Relaxed structures: P42/nmc ZrO2(100) on P-3m1 CaZn2P2(0001)

4 cells of ZrO2(100) on 5 of CaZn2P2(0001), with [010] along [1-100]; the film is strained by −3.6% and −3.8% in the plane and +2.9% along its normal. The learned potential PET-MAD placed the film on the substrate, for up to three pairs of terminations. DFT then relaxed up to 6 Å on each side of the interface, with the rest of the substrate held and the rest of the film rigid, and the same atoms of each slab alone.

The strained slab of P42/nmc ZrO2(100) alone (88 O and 44 Zr atoms), relaxed in r2SCAN+rVV10:
132
Lattice="0 6.9347 0 -10.0093 -3.4673 0 0 0 32" pbc="T T F"
O -9.497 -0.876 6.635
O -4.493 -0.876 6.635
O -9.498 2.591 6.635
O -4.493 2.591 6.635
O -7.046 -0.876 6.701
O -7.046 2.591 6.701
O -2.042 2.591 6.701
O -2.042 6.059 6.701
Zr -8.334 -2.61 6.953
Zr -8.334 0.858 6.953
Zr -3.329 0.858 6.953
Zr -3.329 4.325 6.953
Zr -5.799 -0.876 8.347
Zr -5.799 2.591 8.347
Zr -0.794 2.591 8.347
Zr -0.794 6.059 8.347
O -9.61 -2.61 8.563
O -9.61 0.857 8.563
O -7.127 0.858 8.585
O -4.605 0.858 8.563
O -2.122 0.858 8.585
O -7.127 4.325 8.585
O -4.605 4.325 8.563
O -2.122 4.325 8.585
O -6.516 -0.876 10.414
O -6.516 2.591 10.414
O -1.511 2.591 10.414
O -1.511 6.059 10.414
Zr -8.012 -2.61 10.535
O -9.056 -0.876 10.507
O -4.051 -0.876 10.507
Zr -8.012 0.858 10.535
Zr -3.008 0.858 10.535
O -9.056 2.591 10.507
O -4.051 2.591 10.507
Zr -3.008 4.325 10.535
O -9.409 -2.609 12.3
Zr -5.497 -0.876 12.299
O -9.409 0.858 12.3
O -6.946 0.859 12.299
O -4.404 0.858 12.3
O -1.941 0.859 12.299
Zr -5.497 2.591 12.299
Zr -0.492 2.591 12.299
O -6.946 4.326 12.299
O -4.404 4.325 12.3
O -1.941 4.326 12.299
Zr -0.492 6.058 12.299
Zr -7.967 -2.616 14.149
O -9.062 -0.882 14.149
O -6.52 -0.883 14.15
O -4.057 -0.882 14.149
Zr -7.967 0.852 14.149
Zr -2.963 0.852 14.149
O -9.062 2.585 14.149
O -6.52 2.584 14.15
O -4.057 2.585 14.149
O -1.515 2.584 14.15
Zr -2.963 4.319 14.149
O -1.515 6.051 14.15
O -9.409 -2.609 16
Zr -5.497 -0.876 15.999
O -9.409 0.858 16
O -6.946 0.859 15.999
O -4.404 0.858 16
O -1.941 0.859 15.999
Zr -5.497 2.591 15.999
Zr -0.492 2.591 15.999
O -6.946 4.326 15.999
O -4.404 4.325 16
O -1.941 4.326 15.999
Zr -0.492 6.058 15.999
Zr -7.967 -2.616 17.85
O -9.062 -0.882 17.85
O -4.057 -0.882 17.85
Zr -7.967 0.852 17.85
Zr -2.963 0.852 17.85
O -9.062 2.585 17.85
O -4.057 2.585 17.85
Zr -2.963 4.319 17.85
O -6.52 -0.883 17.85
O -6.52 2.584 17.85
O -1.515 2.584 17.85
O -1.515 6.051 17.85
O -9.409 -2.609 19.701
Zr -5.497 -0.876 19.7
O -9.409 0.858 19.701
O -6.946 0.859 19.7
O -4.404 0.858 19.701
O -1.941 0.859 19.7
Zr -5.497 2.591 19.7
Zr -0.492 2.591 19.7
O -6.946 4.326 19.7
O -4.404 4.325 19.701
O -1.941 4.326 19.7
Zr -0.492 6.058 19.7
Zr -8.012 -2.611 21.448
Zr -8.012 0.856 21.448
Zr -3.008 0.856 21.448
Zr -3.008 4.324 21.448
O -9.047 -0.876 21.48
O -4.042 -0.876 21.48
O -9.047 2.591 21.48
O -4.042 2.591 21.48
O -6.511 -0.874 21.584
O -6.511 2.593 21.584
O -1.506 2.593 21.584
O -1.506 6.06 21.584
O -9.636 -2.61 23.445
O -9.636 0.857 23.445
O -7.151 0.858 23.405
O -4.632 0.857 23.445
O -2.146 0.858 23.405
O -7.151 4.325 23.405
O -4.632 4.324 23.445
O -2.146 4.325 23.405
Zr -5.819 -0.877 23.659
Zr -5.819 2.591 23.659
Zr -0.815 2.591 23.659
Zr -0.815 6.058 23.659
Zr -8.351 -2.609 25.04
Zr -8.351 0.858 25.04
Zr -3.347 0.858 25.04
Zr -3.347 4.325 25.04
O -7.061 -0.874 25.3
O -7.061 2.593 25.3
O -2.056 2.593 25.3
O -2.056 6.06 25.3
O -9.502 -0.876 25.379
O -4.498 -0.876 25.379
O -9.502 2.591 25.379
O -4.498 2.591 25.379
